Relaxed structures from a DFT study of an adlayer of EtCp on Ni(111)

They can include metastable forms and reference structures, such as a clean host or a free molecule. Learned potentials proposed many of the starting structures, and made any amorphous part.

A slab (C21H27Ni64, net moment 36.8 μB), relaxed in rev-vdW-DF2 with the first 32 atoms held:
112
Lattice="9.8909 0 0 -4.9455 8.5658 0 0 0 27.5" pbc="T T F"
Ni 0 0 6
Ni 2.473 0 6
Ni 4.946 0 6
Ni 7.418 0 6
Ni -1.236 2.141 6
Ni 1.236 2.141 6
Ni 3.709 2.141 6
Ni 6.182 2.141 6
Ni -2.473 4.283 6
Ni 0 4.283 6
Ni 2.473 4.283 6
Ni 4.946 4.283 6
Ni -3.709 6.424 6
Ni -1.236 6.424 6
Ni 1.236 6.424 6
Ni 3.709 6.424 6
Ni 0 1.428 8.019
Ni 2.473 1.428 8.019
Ni 4.946 1.428 8.019
Ni 7.418 1.428 8.019
Ni -1.236 3.569 8.019
Ni 1.236 3.569 8.019
Ni 3.709 3.569 8.019
Ni 6.182 3.569 8.019
Ni -2.473 5.71 8.019
Ni 0 5.71 8.019
Ni 2.473 5.71 8.019
Ni 4.946 5.71 8.019
Ni -3.709 7.852 8.019
Ni -1.236 7.852 8.019
Ni 1.236 7.852 8.019
Ni 3.709 7.852 8.019
Ni 3.735 0.715 10.046
Ni 8.669 0.702 10.019
Ni 0.024 2.853 10.034
Ni -1.252 4.972 10.032
Ni 1.239 5.004 10.024
Ni 3.712 4.994 9.99
Ni 6.188 4.983 10.02
Ni -2.451 7.128 10.023
Ni 0 7.127 10.034
Ni 2.45 7.134 10.006
Ni 4.959 7.158 10.018
Ni 1.258 0.715 10.078
Ni 6.17 0.729 10.063
Ni 2.483 2.83 10.064
Ni 7.422 2.833 10.072
Ni 4.967 2.859 10.05
Ni 3.692 6.462 11.94
Ni -1.21 2.129 12.003
Ni 0.017 4.286 11.986
Ni 2.473 4.296 11.974
Ni 4.902 4.375 12.035
Ni -3.712 6.441 11.968
Ni -2.404 8.543 12.02
Ni 2.491 8.548 11.956
Ni 3.774 2.149 12.063
Ni 7.376 4.244 12.128
Ni -1.26 6.335 12.058
Ni 1.286 6.403 12.147
Ni -4.89 8.53 12.127
Ni 0.04 8.533 12.109
Ni 1.307 2.14 12.179
Ni 6.22 2.114 12.256
C -0.124 1.551 13.697
H -1.113 2.107 13.723
C 4.338 3.876 13.903
C 5.403 4.849 13.942
C -1.015 8.063 13.928
C 4.936 2.538 13.972
C 6.674 4.128 14.04
C -0.408 5.799 13.96
C -1.534 6.708 13.972
C 0.433 7.984 13.998
C 0.838 6.571 14.081
C 9.761 0.183 14.232
C 6.372 2.701 14.206
H 3.314 4.071 14.22
H 3.319 0.319 14.304
H -0.464 4.766 14.314
H 5.267 5.888 14.256
H 3.921 8.122 14.252
C 0.985 2.234 14.361
H 1.07 3.318 14.433
H -2.528 6.501 14.359
H 5.992 0.185 14.455
H 4.396 1.732 14.459
H -2.399 4.536 14.64
H 2.852 6.568 14.887
H 7.392 0.97 15.146
H 1.976 5.049 15.065
C 1.86 6.143 15.113
C 0.878 0.117 15.235
C 1.529 1.349 15.339
C 7.112 2.014 15.349
H 8.071 2.537 15.501
H -3.872 7.819 15.876
H 3.219 2.463 16.072
C 2.458 1.76 16.445
C 1.438 6.527 16.54
H 5.41 1.47 16.62
C 6.319 2.088 16.661
H 1.376 7.619 16.659
H 2.998 0.878 16.831
H 0.449 6.107 16.783
H 6.011 3.124 16.877
H 1.167 3.333 17.24
H 2.161 6.146 17.277
H 6.935 1.732 17.501
C 1.696 2.437 17.598
H 0.947 1.754 18.024
H 2.384 2.744 18.401

A slab (C21H27Ni64, net moment 36.7 μB), relaxed in rev-vdW-DF2 with the first 32 atoms held:
112
Lattice="9.8909 0 0 -4.9455 8.5658 0 0 0 27.5" pbc="T T F"
Ni 0 0 6
Ni 2.473 0 6
Ni 4.946 0 6
Ni 7.418 0 6
Ni -1.236 2.141 6
Ni 1.236 2.141 6
Ni 3.709 2.141 6
Ni 6.182 2.141 6
Ni -2.473 4.283 6
Ni 0 4.283 6
Ni 2.473 4.283 6
Ni 4.946 4.283 6
Ni -3.709 6.424 6
Ni -1.236 6.424 6
Ni 1.236 6.424 6
Ni 3.709 6.424 6
Ni 0 1.428 8.019
Ni 2.473 1.428 8.019
Ni 4.946 1.428 8.019
Ni 7.418 1.428 8.019
Ni -1.236 3.569 8.019
Ni 1.236 3.569 8.019
Ni 3.709 3.569 8.019
Ni 6.182 3.569 8.019
Ni -2.473 5.71 8.019
Ni 0 5.71 8.019
Ni 2.473 5.71 8.019
Ni 4.946 5.71 8.019
Ni -3.709 7.852 8.019
Ni -1.236 7.852 8.019
Ni 1.236 7.852 8.019
Ni 3.709 7.852 8.019
Ni 1.226 0.711 10.034
Ni 6.173 0.716 10.049
Ni 2.505 2.828 10.026
Ni 4.953 2.845 10.019
Ni 0.011 2.864 10.023
Ni 7.43 2.857 9.987
Ni -1.2 4.996 10.01
Ni 1.25 4.986 10.03
Ni 3.704 4.989 10.02
Ni 6.185 5.022 10.025
Ni -2.476 7.128 10.028
Ni 2.465 7.142 10.047
Ni 3.719 0.69 10.072
Ni 8.656 0.692 10.061
Ni 4.941 7.137 10.084
Ni 0.025 7.153 10.061
Ni -2.431 4.331 11.948
Ni 1.249 2.149 11.981
Ni -1.212 2.161 11.973
Ni 6.254 2.235 12.021
Ni 2.525 4.189 12.038
Ni 4.976 4.305 11.966
Ni -1.233 6.411 11.966
Ni 3.665 6.403 12.027
Ni -2.478 8.554 12.016
Ni 7.372 0.01 12.077
Ni 3.786 2.098 12.122
Ni 1.221 6.394 12.096
Ni 9.843 0.005 12.154
Ni -0.022 4.269 12.152
Ni 6.152 6.399 12.18
Ni -0.017 8.533 12.25
C -3.565 8.005 13.726
H 2.365 0.003 13.752
C 6.88 1.74 13.889
C 5.802 2.698 13.925
C 1.713 3.643 13.946
C 2.845 4.544 13.944
C 2.338 5.905 13.899
C 6.307 0.395 13.971
C 4.54 1.963 14.023
C 0.889 5.834 13.985
C 0.473 4.425 14.076
C 4.862 0.539 14.195
H 7.901 1.956 14.2
H 5.931 3.743 14.217
C 0.238 0.146 14.307
H 0.147 1.231 14.326
H 1.767 2.611 14.307
H 3.841 4.327 14.317
C -3.569 6.67 14.336
H 2.95 6.721 14.287
H -2.682 6.035 14.388
H 0.29 6.604 14.454
H 1.913 8.173 14.479
H 3.713 2.361 14.619
H -1.516 4.481 14.933
H -0.689 2.933 15.09
C -0.534 4.021 15.133
H -1.091 7.377 15.154
C 5.291 6.64 15.323
C 4.609 7.862 15.288
C -0.808 8.42 15.351
H 3.181 0.378 15.516
H 5.285 4.578 15.966
H 3.795 8.142 15.961
C 5.106 5.586 16.375
C -0.057 4.385 16.548
H 0.929 7.901 16.588
H 0.048 5.474 16.669
H 4.062 5.596 16.734
C 0.007 8.5 16.651
H 0.924 3.929 16.758
H 5.244 0.974 16.868
H -2.784 5.78 17.229
H -0.769 4.025 17.306
H -0.584 8.125 17.5
C 6.059 5.804 17.563
H 5.879 6.783 18.031
H 5.926 5.024 18.328

A slab (C21H27Ni64, net moment 36.7 μB), relaxed in rev-vdW-DF2 with the first 32 atoms held:
112
Lattice="9.8909 0 0 -4.9455 8.5658 0 0 0 27.5" pbc="T T F"
Ni 0 0 6
Ni 2.473 0 6
Ni 4.946 0 6
Ni 7.418 0 6
Ni -1.236 2.141 6
Ni 1.236 2.141 6
Ni 3.709 2.141 6
Ni 6.182 2.141 6
Ni -2.473 4.283 6
Ni 0 4.283 6
Ni 2.473 4.283 6
Ni 4.946 4.283 6
Ni -3.709 6.424 6
Ni -1.236 6.424 6
Ni 1.236 6.424 6
Ni 3.709 6.424 6
Ni 0 1.428 8.019
Ni 2.473 1.428 8.019
Ni 4.946 1.428 8.019
Ni 7.418 1.428 8.019
Ni -1.236 3.569 8.019
Ni 1.236 3.569 8.019
Ni 3.709 3.569 8.019
Ni 6.182 3.569 8.019
Ni -2.473 5.71 8.019
Ni 0 5.71 8.019
Ni 2.473 5.71 8.019
Ni 4.946 5.71 8.019
Ni -3.709 7.852 8.019
Ni -1.236 7.852 8.019
Ni 1.236 7.852 8.019
Ni 3.709 7.852 8.019
Ni 1.226 0.71 10.035
Ni 6.173 0.715 10.049
Ni 2.505 2.826 10.026
Ni 4.954 2.843 10.019
Ni 0.012 2.862 10.024
Ni 7.431 2.856 9.988
Ni -1.2 4.995 10.01
Ni 1.25 4.984 10.03
Ni 3.705 4.988 10.019
Ni 6.186 5.021 10.025
Ni -2.476 7.127 10.028
Ni 2.466 7.141 10.047
Ni 3.719 0.688 10.071
Ni 8.656 0.691 10.062
Ni 4.941 7.136 10.084
Ni 0.025 7.151 10.06
Ni -2.43 4.329 11.948
Ni 1.251 2.147 11.984
Ni -1.21 2.159 11.974
Ni 6.256 2.232 12.021
Ni 2.529 4.186 12.036
Ni 4.978 4.303 11.965
Ni -1.232 6.407 11.965
Ni 3.666 6.4 12.028
Ni -2.477 8.551 12.016
Ni 7.372 0.007 12.079
Ni 3.79 2.094 12.122
Ni 1.221 6.39 12.095
Ni 9.844 0.002 12.154
Ni -0.021 4.266 12.154
Ni 6.153 6.397 12.179
Ni -0.017 8.527 12.246
C -3.559 7.994 13.728
H -2.576 8.559 13.753
C 6.893 1.73 13.888
C 5.812 2.685 13.927
C 1.722 3.629 13.944
C 2.856 4.528 13.942
C 2.352 5.889 13.895
C 6.323 0.383 13.969
C 4.552 1.948 14.021
C 0.902 5.822 13.982
C 0.484 4.414 14.076
C 4.876 0.524 14.192
H 7.913 1.948 14.199
H 5.94 3.731 14.22
C 0.244 0.134 14.31
H 0.15 1.219 14.33
H 1.774 2.598 14.306
H 3.851 4.309 14.314
C -3.562 6.659 14.337
H 2.965 6.705 14.283
H -2.674 6.024 14.386
H 0.307 6.592 14.456
H 1.931 8.163 14.478
H 3.724 2.343 14.617
H -1.499 4.48 14.946
H -0.683 2.924 15.087
C -0.52 4.01 15.137
H -1.081 7.361 15.146
C 5.299 6.626 15.324
C 4.616 7.849 15.292
C -0.793 8.403 15.347
H 3.199 0.364 15.515
H 5.292 4.563 15.96
H 3.802 8.127 15.965
C 5.114 5.569 16.373
C -0.03 4.361 16.552
H 0.944 7.873 16.579
C 0.025 8.475 16.645
H 0.089 5.447 16.679
H 4.071 5.579 16.734
H 0.946 3.89 16.753
H 5.265 0.947 16.866
H -2.773 5.759 17.222
H -0.743 4.005 17.311
H -0.567 8.098 17.494
C 6.07 5.781 17.559
H 5.892 6.758 18.032
H 5.939 4.998 18.321

A slab (C28H36Ni64, net moment 38.1 μB), relaxed in rev-vdW-DF2 with the first 32 atoms held:
128
Lattice="9.8909 0 0 -4.9455 8.5658 0 0 0 27.5" pbc="T T F"
Ni 0 0 6
Ni 2.473 0 6
Ni 4.946 0 6
Ni 7.418 0 6
Ni -1.236 2.141 6
Ni 1.236 2.141 6
Ni 3.709 2.141 6
Ni 6.182 2.141 6
Ni -2.473 4.283 6
Ni 0 4.283 6
Ni 2.473 4.283 6
Ni 4.946 4.283 6
Ni -3.709 6.424 6
Ni -1.236 6.424 6
Ni 1.236 6.424 6
Ni 3.709 6.424 6
Ni 0 1.428 8.019
Ni 2.473 1.428 8.019
Ni 4.946 1.428 8.019
Ni 7.418 1.428 8.019
Ni -1.236 3.569 8.019
Ni 1.236 3.569 8.019
Ni 3.709 3.569 8.019
Ni 6.182 3.569 8.019
Ni -2.473 5.71 8.019
Ni 0 5.71 8.019
Ni 2.473 5.71 8.019
Ni 4.946 5.71 8.019
Ni -3.709 7.852 8.019
Ni -1.236 7.852 8.019
Ni 1.236 7.852 8.019
Ni 3.709 7.852 8.019
Ni 1.234 0.714 10.042
Ni 3.731 0.713 10.015
Ni 8.653 0.713 10.048
Ni 4.954 2.841 10.012
Ni 7.423 2.844 10.041
Ni 2.458 2.857 10.034
Ni -1.219 5.01 10.044
Ni 1.243 4.997 10.026
Ni 6.2 4.981 9.985
Ni -2.436 7.127 10.012
Ni 0.008 7.139 10.036
Ni 4.943 7.127 10.013
Ni 6.188 0.727 10.079
Ni 0.012 2.844 10.07
Ni 3.69 5.015 10.056
Ni 2.478 7.14 10.056
Ni 4.939 4.309 11.92
Ni -3.666 6.397 11.915
Ni -2.455 8.529 11.944
Ni 3.699 2.157 11.973
Ni -2.423 4.266 12.022
Ni 0.02 4.274 12.009
Ni 1.272 6.391 12.03
Ni 4.933 8.533 12.026
Ni 4.938 0.034 12.092
Ni 7.398 0.023 12.065
Ni -1.23 2.142 12.055
Ni 2.46 4.255 12.101
Ni 1.231 2.11 12.183
Ni 6.178 2.201 12.176
Ni -1.244 6.429 12.226
Ni 3.746 6.439 12.172
H -4.379 8.14 13.596
H 3.748 2.224 13.716
H -2.554 4.698 13.669
C 2.682 2.596 13.768
C 7.182 3.588 13.922
H 4.952 3.772 13.895
C 1.312 6.749 13.941
C 4.533 7.616 13.879
C 0.966 8.171 13.907
C 0.063 6.004 13.973
C -0.468 8.28 14.022
H 1.895 0.544 14.222
C 5.813 3.147 14.17
H 5.577 5.631 14.164
C -1.039 6.939 14.186
H 6.565 0.382 14.305
C 1.76 1.615 14.339
H 0.027 4.97 14.321
H 2.226 6.393 14.41
H 4.005 0.566 14.502
H 3.154 4.673 14.524
C 4.851 6.344 14.54
C 2.515 3.794 14.58
H 8.467 0.852 14.761
C 3.824 8.385 14.895
C 7.958 3.126 15.029
H -0.862 3.266 15.143
H -2.977 7.252 15.115
C -2.028 6.738 15.313
C 5.807 2.461 15.411
H -2.269 5.67 15.423
C 1.139 2.192 15.45
C 1.589 3.531 15.598
C 4.362 6.359 15.838
H 4.922 2.077 15.922
C 7.113 2.471 15.944
C 3.7 7.621 16.033
H 0.475 1.658 16.127
H 0.119 4.714 16.619
H 1.747 5.389 16.65
C -1.469 7.263 16.649
H -1.396 8.362 16.647
C 1.187 4.442 16.722
H 3.987 4.446 16.749
H 5.66 4.949 16.756
C 4.634 5.331 16.897
H -0.468 6.858 16.86
H 3.212 7.929 16.956
H 8.526 1.582 17.29
C 7.502 1.988 17.311
H -2.139 6.975 17.474
H 6.839 1.159 17.614
C 1.386 3.809 18.106
H -1.831 3.957 18.079
H 0.78 2.897 18.217
H 2.438 3.53 18.266
C 4.467 5.851 18.325
C 7.429 3.101 18.367
H 6.399 3.468 18.48
H 3.43 6.163 18.525
H 5.118 6.72 18.51
H 1.089 4.506 18.904
H 4.722 5.073 19.059
H 7.773 2.738 19.348

A slab (C28H36Ni64, net moment 37.8 μB), relaxed in rev-vdW-DF2 with the first 32 atoms held:
128
Lattice="9.8909 0 0 -4.9455 8.5658 0 0 0 27.5" pbc="T T F"
Ni 0 0 6
Ni 2.473 0 6
Ni 4.946 0 6
Ni 7.418 0 6
Ni -1.236 2.141 6
Ni 1.236 2.141 6
Ni 3.709 2.141 6
Ni 6.182 2.141 6
Ni -2.473 4.283 6
Ni 0 4.283 6
Ni 2.473 4.283 6
Ni 4.946 4.283 6
Ni -3.709 6.424 6
Ni -1.236 6.424 6
Ni 1.236 6.424 6
Ni 3.709 6.424 6
Ni 0 1.428 8.019
Ni 2.473 1.428 8.019
Ni 4.946 1.428 8.019
Ni 7.418 1.428 8.019
Ni -1.236 3.569 8.019
Ni 1.236 3.569 8.019
Ni 3.709 3.569 8.019
Ni 6.182 3.569 8.019
Ni -2.473 5.71 8.019
Ni 0 5.71 8.019
Ni 2.473 5.71 8.019
Ni 4.946 5.71 8.019
Ni -3.709 7.852 8.019
Ni -1.236 7.852 8.019
Ni 1.236 7.852 8.019
Ni 3.709 7.852 8.019
Ni 1.237 0.721 10.023
Ni 3.733 0.698 10.016
Ni 8.631 0.729 10.042
Ni 2.466 2.847 10.018
Ni 4.951 2.842 10.018
Ni 7.423 2.848 10.034
Ni -1.213 5.01 10.039
Ni 1.241 4.992 10.004
Ni 3.709 5.013 10.023
Ni 6.209 5.002 10.01
Ni -2.452 7.114 10.05
Ni 0.012 7.127 10.04
Ni 4.946 7.141 10.028
Ni 6.181 0.708 10.053
Ni 0.007 2.838 10.104
Ni 2.494 7.132 10.063
Ni 4.944 4.295 11.923
Ni -2.476 8.548 11.946
Ni -0.028 0.071 11.964
Ni 3.693 2.144 11.991
Ni -2.43 4.299 11.998
Ni 0.045 4.294 12.03
Ni 2.5 4.263 11.99
Ni 1.305 6.359 12.03
Ni 6.169 6.441 12.046
Ni 6.177 2.138 12.083
Ni -0.012 8.561 12.089
Ni 2.446 8.557 12.069
Ni 1.276 2.145 12.188
Ni -1.256 2.179 12.156
Ni -1.243 6.444 12.217
Ni 3.79 6.423 12.195
H 3.778 2.019 13.707
C 7.431 3.216 13.745
H -2.389 4.38 13.676
H -3.667 6.761 13.698
C 2.677 2.276 13.843
H 5.174 3.337 13.817
C 0.369 5.833 13.946
C 1.61 6.582 13.947
C 5.09 6.627 13.898
C 1.275 8 13.898
H 9.446 0.296 13.967
C -0.17 8.113 14.022
C 6.071 2.792 14.136
H 2.013 0.141 14.197
C -0.747 6.764 14.158
H 6.891 0.207 14.287
H 0.332 4.797 14.301
H 2.549 6.211 14.353
C 4.508 7.87 14.442
H 4.314 0.383 14.545
C 1.975 1.181 14.515
H 3.009 4.38 14.61
C 2.498 3.428 14.732
C 8.284 2.77 14.844
H -0.531 2.92 14.896
C 4.992 5.683 15.023
H 5.462 4.709 15.061
H -2.632 7.034 15.24
C -1.68 6.495 15.328
C 6.137 2.209 15.407
H -1.926 5.422 15.372
C 1.416 1.652 15.68
C 4.062 7.643 15.721
C 1.73 3.051 15.819
C 7.485 2.222 15.854
H 5.279 1.898 16.007
C 4.406 6.297 16.105
H 3.551 8.364 16.348
H 0.842 1.049 16.381
C -1.031 6.926 16.656
H -0.935 8.021 16.709
H 1.728 4.917 16.841
H -0.029 6.489 16.78
C 1.266 3.923 16.945
H 0.175 4.088 16.85
H -0.928 1.749 17.343
C 7.88 1.929 17.274
H 3.936 4.676 17.415
C 4.295 5.716 17.488
H -1.656 6.604 17.505
H 7.375 1.014 17.63
H -1.902 4.023 17.891
H 5.312 5.641 17.918
H 2.401 6.659 18.055
C 7.497 3.09 18.206
H 6.411 3.265 18.186
C 1.547 3.346 18.337
H 1.047 2.376 18.476
H 2.625 3.183 18.488
C 3.419 6.519 18.451
H 3.842 7.519 18.63
H 1.187 4.025 19.125
H 7.793 2.877 19.244
H 3.337 6.013 19.423

A slab (C28H36Ni64, net moment 37.7 μB), relaxed in rev-vdW-DF2 with the first 32 atoms held:
128
Lattice="9.8909 0 0 -4.9455 8.5658 0 0 0 27.5" pbc="T T F"
Ni 0 0 6
Ni 2.473 0 6
Ni 4.946 0 6
Ni 7.418 0 6
Ni -1.236 2.141 6
Ni 1.236 2.141 6
Ni 3.709 2.141 6
Ni 6.182 2.141 6
Ni -2.473 4.283 6
Ni 0 4.283 6
Ni 2.473 4.283 6
Ni 4.946 4.283 6
Ni -3.709 6.424 6
Ni -1.236 6.424 6
Ni 1.236 6.424 6
Ni 3.709 6.424 6
Ni 0 1.428 8.019
Ni 2.473 1.428 8.019
Ni 4.946 1.428 8.019
Ni 7.418 1.428 8.019
Ni -1.236 3.569 8.019
Ni 1.236 3.569 8.019
Ni 3.709 3.569 8.019
Ni 6.182 3.569 8.019
Ni -2.473 5.71 8.019
Ni 0 5.71 8.019
Ni 2.473 5.71 8.019
Ni 4.946 5.71 8.019
Ni -3.709 7.852 8.019
Ni -1.236 7.852 8.019
Ni 1.236 7.852 8.019
Ni 3.709 7.852 8.019
Ni 1.235 0.73 10.019
Ni 3.725 0.696 10.041
Ni 7.413 2.832 10.018
Ni 0.001 2.864 10.048
Ni 2.494 2.865 10.042
Ni 4.947 2.861 10.021
Ni -1.223 4.973 9.988
Ni -2.485 7.129 9.986
Ni 0.018 7.138 9.991
Ni 2.486 7.148 10.026
Ni 4.95 7.148 10.044
Ni 6.189 0.703 10.057
Ni 8.664 0.719 10.112
Ni 1.255 4.979 10.099
Ni 3.7 4.987 10.051
Ni 6.179 5.008 10.05
Ni -1.248 6.415 11.87
Ni 3.728 2.08 12.039
Ni 6.157 2.133 12.023
Ni 1.255 2.176 11.985
Ni 7.406 4.265 11.961
Ni 1.247 6.431 11.998
Ni 3.718 6.428 11.986
Ni -2.471 8.531 11.965
Ni 0.007 0.009 12.124
Ni 7.44 0.049 12.141
Ni -1.216 2.171 12.108
Ni 0.016 4.297 12.135
Ni 4.951 4.309 12.077
Ni 6.163 6.437 12.109
Ni 0.022 8.51 12.118
Ni 2.49 4.302 12.289
H 7.297 4.116 13.623
H -2.398 8.373 13.631
C -1.482 3.791 13.715
H 1.225 6.439 13.699
C -3.437 7.902 13.748
H -0.756 5.922 13.829
C 1.078 7.577 13.765
C 4.812 2.641 13.865
C 3.467 2.099 13.971
C 4.71 4.085 14.028
C 2.529 3.21 14.073
H 0.394 1.27 14.248
H 5.696 2.075 14.195
C 3.298 4.423 14.243
C -0.637 4.899 14.185
H 3.292 7.904 14.164
H 3.26 1.149 14.448
C 2.263 8.203 14.372
C 0.641 0.246 14.525
H 1.54 3.092 14.519
H 5.48 4.671 14.533
H -2.569 5.926 14.481
C -3.263 6.741 14.64
H -1.04 7.571 14.617
C -0.022 7.941 14.658
H 7.951 1.872 14.766
C -1.414 2.813 14.794
H 2.003 5.852 15.251
C 2.985 5.388 15.356
H 3.726 6.197 15.36
C -0.192 4.612 15.473
C 6.81 0.263 15.553
C 5.407 0.133 15.719
C -4.591 8.222 15.74
C -0.65 3.317 15.846
C -3.927 6.958 15.83
H 0.325 5.311 16.126
H 7.469 0.722 16.285
H 9.645 0.088 16.538
H 4.553 1.81 16.731
H 2.248 3.861 16.737
C 3.024 4.639 16.7
H 3.556 0.356 16.756
C 4.597 0.71 16.842
H 6.332 5.085 16.808
H 3.996 4.15 16.859
C 6.074 6.126 17.073
H 0.639 2.23 17.177
C -0.375 2.674 17.177
H 8.822 1.832 17.327
H 2.851 5.338 17.534
H 5.104 6.096 17.594
H -1.76 6.647 17.569
C -2.756 6.682 18.034
C 5.155 0.376 18.23
H 0.193 4.476 18.288
H -2.974 7.73 18.291
H 6.168 0.784 18.362
C -0.507 3.632 18.365
H -1.524 4.046 18.42
H 0.266 7.853 18.381
H 4.519 0.798 19.022
H -2.721 6.102 18.968
H -0.296 3.11 19.31
